Relaxed surfaces of As11Si15 (P2/m)

Miller indices refer to the conventional cell with roughly a = 11.4 Å, b = 3.7 Å, c = 33.9 Å, beta = 105.4°. A slab's termination, or an adsorbate's site, needn't be the most stable one. Unless it was free, the lattice is the bulk crystal's, which may come from another functional.

A (101) slab (44 As and 60 Si atoms), relaxed in r2SCAN:
104
Lattice="3.7123 0 0 0 38.5413 0 0 0 32.167" pbc="T T F"
As 1.856 14.41 7.116
Si 0 12.957 7.49
As 0 18.447 9.165
As 1.856 21.7 9.241
As 1.856 8.641 9.315
As 0 24.915 9.269
As 1.856 28.143 9.316
As 0 5.464 9.404
Si 1.856 15.06 9.433
As 0 31.335 9.405
As 1.856 2.299 9.471
As 1.856 34.511 9.467
As 0 37.677 9.492
Si 0 11.967 9.655
Si 0 16.261 10.153
Si 1.856 19.516 10.231
Si 0 9.732 10.337
Si 0 22.764 10.316
Si 1.856 25.985 10.33
Si 1.856 6.543 10.441
Si 0 29.177 10.408
Si 0 3.365 10.519
Si 1.856 32.368 10.493
Si 0 35.549 10.546
Si 1.856 0.187 10.556
Si 1.856 13.012 10.553
Si 0 16.127 12.525
Si 1.856 19.474 12.568
Si 0 9.787 12.695
Si 0 22.794 12.652
Si 1.856 25.989 12.653
Si 0 29.158 12.738
Si 0 3.39 12.848
Si 1.856 6.583 12.768
Si 1.856 32.345 12.821
Si 1.856 0.193 12.885
Si 1.856 12.993 12.859
Si 0 35.538 12.875
Si 1.856 17.268 13.326
Si 0 20.578 13.419
As 1.856 23.863 13.703
As 0 7.671 13.801
As 1.856 10.811 13.803
As 0 14.116 13.845
As 0 27.009 13.75
As 1.856 30.19 13.829
As 0 1.267 13.938
As 1.856 4.476 13.885
As 0 33.388 13.905
As 1.856 36.596 13.944
As 1.856 16.849 15.666
Si 0 20.393 15.764
Si 0 18.148 16.403
As 1.856 21.692 16.501
As 1.856 1.945 18.223
As 0 37.274 18.229
As 0 5.153 18.262
As 1.856 8.352 18.338
As 0 24.425 18.322
As 1.856 34.065 18.282
As 0 11.532 18.417
As 1.856 27.73 18.364
As 0 30.87 18.366
As 1.856 14.679 18.464
Si 0 17.963 18.748
Si 1.856 21.274 18.841
Si 0 3.004 19.293
Si 1.856 6.196 19.346
Si 1.856 25.548 19.308
Si 0 35.151 19.319
Si 1.856 38.348 19.282
Si 0 9.383 19.429
Si 1.856 31.958 19.399
Si 1.856 12.552 19.514
Si 0 15.747 19.515
Si 0 28.754 19.472
Si 1.856 19.067 19.599
Si 0 22.415 19.642
Si 0 2.992 21.621
Si 1.856 25.529 21.614
Si 0 35.176 21.648
Si 1.856 38.354 21.611
Si 1.856 6.174 21.674
Si 1.856 31.998 21.726
Si 0 9.364 21.759
Si 1.856 12.556 21.837
Si 0 28.81 21.83
Si 0 15.777 21.851
Si 1.856 19.025 21.936
Si 0 22.28 22.014
Si 0 26.574 22.512
As 0 0.864 22.675
As 1.856 4.03 22.7
Si 1.856 23.481 22.734
As 1.856 36.242 22.696
As 0 7.206 22.762
As 0 33.077 22.763
As 1.856 10.398 22.851
As 0 13.626 22.898
As 1.856 16.841 22.926
As 1.856 29.901 22.852
As 0 20.094 23.002
Si 0 25.584 24.677
As 1.856 24.131 25.051

A (100) slab (22 As and 30 Si atoms), relaxed in r2SCAN:
52
Lattice="3.7123 0 0 0 33.7648 0 0 0 27.6557" pbc="T T F"
As 0 19.264 7.529
As 1.856 22.722 7.921
Si 1.856 20.422 8.51
As 0 25.789 8.781
Si 0 17.431 9.119
Si 0 23.449 9.255
As 1.856 28.896 9.594
Si 1.856 26.563 10.065
Si 1.856 17.553 10.467
As 0 31.961 10.479
Si 1.856 19.862 10.743
Si 0 29.624 10.906
As 1.856 1.24 11.385
Si 0 22.924 11.552
Si 1.856 32.67 11.799
Si 0 20.613 11.873
As 0 4.265 12.294
Si 1.856 25.997 12.317
As 1.856 16.314 12.495
Si 0 1.935 12.709
As 1.856 23.694 12.823
As 1.856 7.28 13.187
Si 0 29.014 13.154
Si 1.856 4.956 13.617
Si 0 17.318 13.635
As 0 26.701 13.627
As 0 10.292 14.029
Si 0 19.675 14.021
Si 1.856 32.037 14.038
Si 0 7.979 14.502
As 1.856 29.713 14.469
As 1.856 13.299 14.833
Si 0 1.294 14.947
As 1.856 20.679 15.161
Si 1.856 10.997 15.339
As 0 32.728 15.361
Si 0 16.38 15.782
Si 1.856 4.323 15.857
Si 0 14.069 16.104
As 1.856 1.988 16.271
Si 0 7.369 16.749
Si 1.856 17.131 16.913
As 0 5.032 17.176
Si 1.856 19.44 17.189
Si 1.856 10.43 17.59
As 1.856 8.097 18.062
Si 0 13.544 18.401
Si 0 19.562 18.536
As 0 11.204 18.875
Si 1.856 16.571 19.146
As 1.856 14.271 19.735
As 0 17.73 20.126

A (201) slab (66 As and 90 Si atoms), relaxed in r2SCAN with the first 106 atoms held:
156
Lattice="3.7123 0 0 0 71.5795 0 0 0 32.949" pbc="T T F"
Si 1.856 26.205 11.242
Si 0 20.733 11.437
Si 1.856 45.374 11.504
Si 0 29.341 11.645
Si 0 48.551 11.825
Si 1.856 54.137 11.805
As 0 57.409 12.041
As 1.856 23.983 12.076
Si 1.856 32.487 12.079
Si 1.856 51.844 12.286
As 0 27.105 12.436
Si 0 35.633 12.527
As 1.856 60.57 12.511
As 1.856 30.24 12.841
Si 0 55.135 12.778
As 0 63.73 12.872
Si 1.856 38.784 12.976
As 1.856 16.739 13.211
Si 1.856 58.301 13.249
As 1.856 66.925 13.241
As 0 33.38 13.281
Si 0 41.943 13.413
Si 0 20.26 13.745
As 1.856 36.528 13.731
Si 0 61.491 13.7
As 0 70.095 13.672
Si 1.856 45.103 13.812
Si 1.856 64.679 14.036
As 1.856 1.674 14.117
Si 0 17.943 14.103
Si 0 48.29 14.148
As 0 39.687 14.175
Si 0 67.839 14.434
As 0 4.822 14.567
As 1.856 21.463 14.637
As 1.856 42.857 14.607
Si 1.856 51.48 14.599
Si 1.856 70.998 14.872
As 1.856 7.963 15.007
As 0 46.052 14.976
Si 0 54.647 15.07
Si 0 2.569 15.32
As 1.856 49.212 15.337
As 0 11.097 15.412
Si 1.856 57.937 15.562
Si 1.856 5.715 15.769
As 1.856 14.219 15.772
As 0 52.373 15.807
Si 1.856 55.645 16.043
Si 0 61.231 16.023
Si 0 8.861 16.203
Si 1.856 64.408 16.343
Si 0 17.469 16.411
Si 0 58.936 16.538
Si 1.856 11.997 16.606
Si 0 67.544 16.746
Si 0 15.174 16.926
Si 1.856 20.76 16.906
As 0 24.032 17.142
As 1.856 62.185 17.177
Si 1.856 70.689 17.18
Si 1.856 18.467 17.387
As 0 65.307 17.537
Si 0 2.256 17.629
As 1.856 27.193 17.612
Si 0 21.758 17.879
As 1.856 68.442 17.942
As 0 30.352 17.973
Si 1.856 5.407 18.077
Si 1.856 24.924 18.35
As 1.856 33.548 18.342
As 1.856 54.942 18.312
As 0 0.003 18.382
Si 0 8.566 18.515
As 1.856 3.151 18.832
Si 0 28.114 18.801
As 0 36.717 18.774
Si 0 58.462 18.846
Si 1.856 11.726 18.913
Si 1.856 31.301 19.137
Si 0 14.913 19.249
As 1.856 39.876 19.218
Si 0 56.145 19.204
As 0 6.31 19.277
Si 0 34.461 19.536
As 1.856 9.479 19.708
Si 1.856 18.103 19.7
As 0 43.024 19.668
As 1.856 59.665 19.738
Si 1.856 37.62 19.973
As 0 12.675 20.077
As 1.856 46.165 20.108
Si 0 21.27 20.171
As 1.856 15.835 20.438
Si 0 40.771 20.422
As 0 49.299 20.513
Si 1.856 24.56 20.663
As 0 18.996 20.908
Si 1.856 43.917 20.87
As 1.856 52.421 20.873
Si 1.856 22.267 21.144
Si 0 27.854 21.124
Si 0 47.063 21.304
Si 1.856 31.03 21.445
Si 0 55.671 21.512
Si 1.856 50.199 21.707
As 1.856 22.182 7.39
As 0 18.576 7.585
As 0 25.425 7.764
As 1.856 28.661 8.137
Si 1.856 19.944 8.267
Si 0 23.16 8.578
As 0 31.855 8.571
Si 1.856 26.4 8.925
As 1.856 35.028 9.017
Si 0 29.591 9.328
As 0 38.185 9.467
Si 0 17.135 9.583
Si 1.856 32.768 9.768
As 1.856 41.331 9.907
Si 0 35.93 10.218
As 0 44.468 10.314
Si 1.856 19.771 10.539
Si 1.856 39.083 10.668
As 1.856 47.6 10.67
Si 1.856 17.475 10.908
Si 0 23.019 10.922
Si 0 42.232 11.103
Si 0 50.813 11.463
Si 0 25.541 21.663
Si 0 34.171 21.846
Si 0 53.386 22.027
Si 1.856 58.928 22.04
As 1.856 28.797 22.284
Si 1.856 37.321 22.281
Si 1.856 56.629 22.416
As 0 31.933 22.635
Si 0 40.474 22.731
As 1.856 35.072 23.042
Si 1.856 43.636 23.181
Si 0 59.242 23.367
As 1.856 21.923 23.498
As 0 38.218 23.483
Si 0 46.812 23.621
As 1.856 41.375 23.932
Si 1.856 50.002 24.024
Si 0 23.233 24.135
Si 0 25.581 24.075
As 0 44.548 24.378
Si 0 53.24 24.371
Si 1.856 56.454 24.688
As 1.856 26.744 24.847
As 1.856 47.741 24.813
As 0 50.976 25.186
As 0 57.822 25.375
As 1.856 54.216 25.562
